Relaxed crystal structures

Y3C4 (P4/mnc), relaxed in r2SCAN:
{"group": "P4/mnc", "cell": {"a": 8.118, "c": 16.002}, "sites": [["Y", "2a", 0, 0, 0], ["Y", "4e", 0, 0, 0.3127], ["Y", "8h", 0.202, 0.4044, 0], ["Y", "16i", 0.0998, 0.7117, 0.1466], ["C", "4e", 0, 0, 0.1573], ["C", "4e", 0, 0, 0.4595], ["C", "8g", 0.3503, 0.8503, 0.25], ["C", "8h", 0.1058, 0.6954, 0], ["C", "16i", 0.0982, 0.3064, 0.3264]]}

Y4C7 (P21/c), relaxed in r2SCAN:
{"group": "P2_1/c", "cell": {"a": 3.712, "b": 13.71, "c": 6.471, "beta": 104.61}, "sites": [["Y", "4e", 0.0542, 0.1632, 0.1605], ["Y", "4e", 0.3675, 0.0553, 0.7397], ["C", "2a", 0, 0, 0], ["C", "4e", 0.2667, 0.6049, 0.0495], ["C", "4e", 0.3805, 0.6964, 0.0472], ["C", "4e", 0.4674, 0.2162, 0.9237]]}

Y15C19 (P4/mnc), relaxed in r2SCAN:
{"group": "P4/mnc", "cell": {"a": 8.182, "c": 15.456}, "sites": [["Y", "2a", 0, 0, 0], ["Y", "4e", 0, 0, 0.3302], ["Y", "8h", 0.2035, 0.4076, 0], ["Y", "16i", 0.0979, 0.7158, 0.15], ["C", "2b", 0, 0, 0.5], ["C", "4e", 0, 0, 0.163], ["C", "8g", 0.3493, 0.8493, 0.25], ["C", "8h", 0.102, 0.697, 0], ["C", "16i", 0.0961, 0.3026, 0.3276]]}

Y2C3 (I-43d), relaxed in r2SCAN:
{"group": "I-43d", "cell": {"a": 8.243}, "sites": [["Y", "16c", 0.0501, 0.0501, 0.0501], ["C", "24d", 0.2944, 0, 0.25]]}

YC2 (I4/mmm), relaxed in PBEsol:
{"group": "I4/mmm", "cell": {"a": 3.623, "c": 6.151}, "sites": [["Y", "2a", 0, 0, 0], ["C", "4e", 0, 0, 0.3943]]}

Y4C3 (I-43d), relaxed in r2SCAN:
{"group": "I-43d", "cell": {"a": 7.879}, "sites": [["Y", "16c", 0.0447, 0.0447, 0.0447], ["C", "12a", 0.375, 0, 0.25]]}

Y3C (Immm), relaxed in r2SCAN:
{"group": "Immm", "cell": {"a": 3.642, "b": 5.033, "c": 11.371}, "sites": [["Y", "2a", 0, 0, 0], ["Y", "4i", 0, 0, 0.3523], ["C", "2d", 0.5, 0, 0.5]]}

Y5C (R-3m), relaxed in r2SCAN:
{"group": "R-3m", "cell": {"a": 3.608, "c": 45.516}, "sites": [["Y", "3a", 0, 0, 0], ["Y", "6c", 0, 0, 0.1962], ["Y", "6c", 0, 0, 0.3975], ["C", "3b", 0, 0, 0.5]]}

Y4C (P-3m1), relaxed in r2SCAN:
{"group": "P-3m1", "cell": {"a": 3.584, "c": 12.471}, "sites": [["Y", "2d", "1/3", "2/3", 0.1079], ["Y", "2d", "1/3", "2/3", 0.3863], ["C", "1a", 0, 0, 0]]}

Y3C2 (P-3m1), relaxed in r2SCAN:
{"group": "P-3m1", "cell": {"a": 3.634, "c": 9.304}, "sites": [["Y", "1a", 0, 0, 0], ["Y", "2d", "1/3", "2/3", 0.2935], ["C", "2d", "1/3", "2/3", 0.8285]]}
